Relaxed crystal structures

MnB4 (P21/c), no spin, relaxed in r2SCAN:
{"group": "P2_1/c", "cell": {"a": 5.859, "b": 5.325, "c": 5.456, "beta": 122.84}, "sites": [["Mn", "4e", 0.2287, 0.0005, 0.006], ["B", "4e", 0.3368, 0.6296, 0.1783], ["B", "4e", 0.8292, 0.6301, 0.1541], ["B", "4e", 0.3705, 0.3188, 0.2446], ["B", "4e", 0.8648, 0.313, 0.2271]]}

B2C2N (R-3m), relaxed in r2SCAN:
{"group": "R-3m", "cell": {"a": 2.583, "c": 31.861}, "sites": [["C", "6c", 0, 0, 0.0221], ["B", "6c", 0, 0, 0.3766], ["N", "6c", 0, 0, 0.425], ["B", "6c", 0, 0, 0.7741], ["C", "6c", 0, 0, 0.8266]]}

Be2B9N9 (R3m), relaxed in r2SCAN:
{"group": "R3m", "cell": {"a": 2.545, "c": 68.131}, "sites": [["B", "3a", 0, 0, 0], ["B", "3a", 0, 0, 0.6971], ["B", "3a", 0, 0, 0.3944], ["B", "3a", 0, 0, 0.0917], ["B", "3a", 0, 0, 0.789], ["B", "3a", 0, 0, 0.4863], ["B", "3a", 0, 0, 0.1836], ["B", "3a", 0, 0, 0.8809], ["B", "3a", 0, 0, 0.5783], ["N", "3a", 0, 0, 0.6738], ["N", "3a", 0, 0, 0.3713], ["N", "3a", 0, 0, 0.0686], ["N", "3a", 0, 0, 0.7659], ["N", "3a", 0, 0, 0.4632], ["N", "3a", 0, 0, 0.1605], ["N", "3a", 0, 0, 0.8578], ["N", "3a", 0, 0, 0.5551], ["N", "3a", 0, 0, 0.2524], ["Be", "3a", 0, 0, 0.2764], ["Be", "3a", 0, 0, 0.9684]]}

Be2B6N7 (R-3m), relaxed in r2SCAN:
{"group": "R-3m", "cell": {"a": 2.567, "c": 48.759}, "sites": [["N", "3a", 0, 0, 0], ["Be", "6c", 0, 0, 0.3499], ["N", "6c", 0, 0, 0.385], ["B", "6c", 0, 0, 0.7273], ["N", "6c", 0, 0, 0.7619], ["B", "6c", 0, 0, 0.1043], ["N", "6c", 0, 0, 0.139], ["B", "6c", 0, 0, 0.4808]]}

Be2B6ON6 (R-3m), no spin, relaxed in r2SCAN:
{"group": "R-3m", "cell": {"a": 2.578, "c": 48.65}, "sites": [["O", "3a", 0, 0, 0], ["Be", "6c", 0, 0, 0.3533], ["N", "6c", 0, 0, 0.3858], ["B", "6c", 0, 0, 0.7304], ["N", "6c", 0, 0, 0.7619], ["B", "6c", 0, 0, 0.1063], ["N", "6c", 0, 0, 0.138], ["B", "6c", 0, 0, 0.4819]]}

B2C2N (I41/amd), relaxed in r2SCAN:
{"group": "I4_1/amd", "origin": 1, "cell": {"a": 2.528, "c": 19.15}, "sites": [["N", "4a", 0, 0, 0], ["B", "8e", 0, 0, 0.2034], ["C", "8e", 0, 0, 0.3961]]}

B7C10N3 (P-4m2), relaxed in r2SCAN:
{"group": "P-4m2", "cell": {"a": 2.518, "c": 19.241}, "sites": [["N", "1a", 0, 0, 0], ["B", "2g", 0, 0.5, 0.0465], ["C", "2f", 0.5, 0.5, 0.1038], ["C", "2g", 0, 0.5, 0.854], ["B", "2e", 0, 0, 0.2029], ["N", "2g", 0, 0.5, 0.2498], ["B", "2f", 0.5, 0.5, 0.2962], ["C", "2g", 0, 0.5, 0.6475], ["C", "2e", 0, 0, 0.3982], ["C", "2g", 0, 0.5, 0.4445], ["B", "1c", 0.5, 0.5, 0.5]]}

CrB3C (Pmn21), relaxed in r2SCAN:
{"group": "Pmn2_1", "cell": {"a": 2.817, "b": 5.315, "c": 4.721}, "sites": [["Cr", "2a", 0, 0.75, 0], ["B", "2a", 0, 0.1235, 0.1658], ["B", "2a", 0, 0.3916, 0.84], ["C", "2a", 0, 0.4321, 0.2341], ["B", "2a", 0, 0.0709, 0.7746]]}

VB3C (Pmn21), no spin, relaxed in r2SCAN:
{"group": "Pmn2_1", "cell": {"a": 2.848, "b": 5.451, "c": 4.746}, "sites": [["V", "2a", 0, 0.7476, 0], ["B", "2a", 0, 0.1137, 0.1757], ["B", "2a", 0, 0.3911, 0.8419], ["C", "2a", 0, 0.423, 0.2189], ["B", "2a", 0, 0.0733, 0.7865]]}
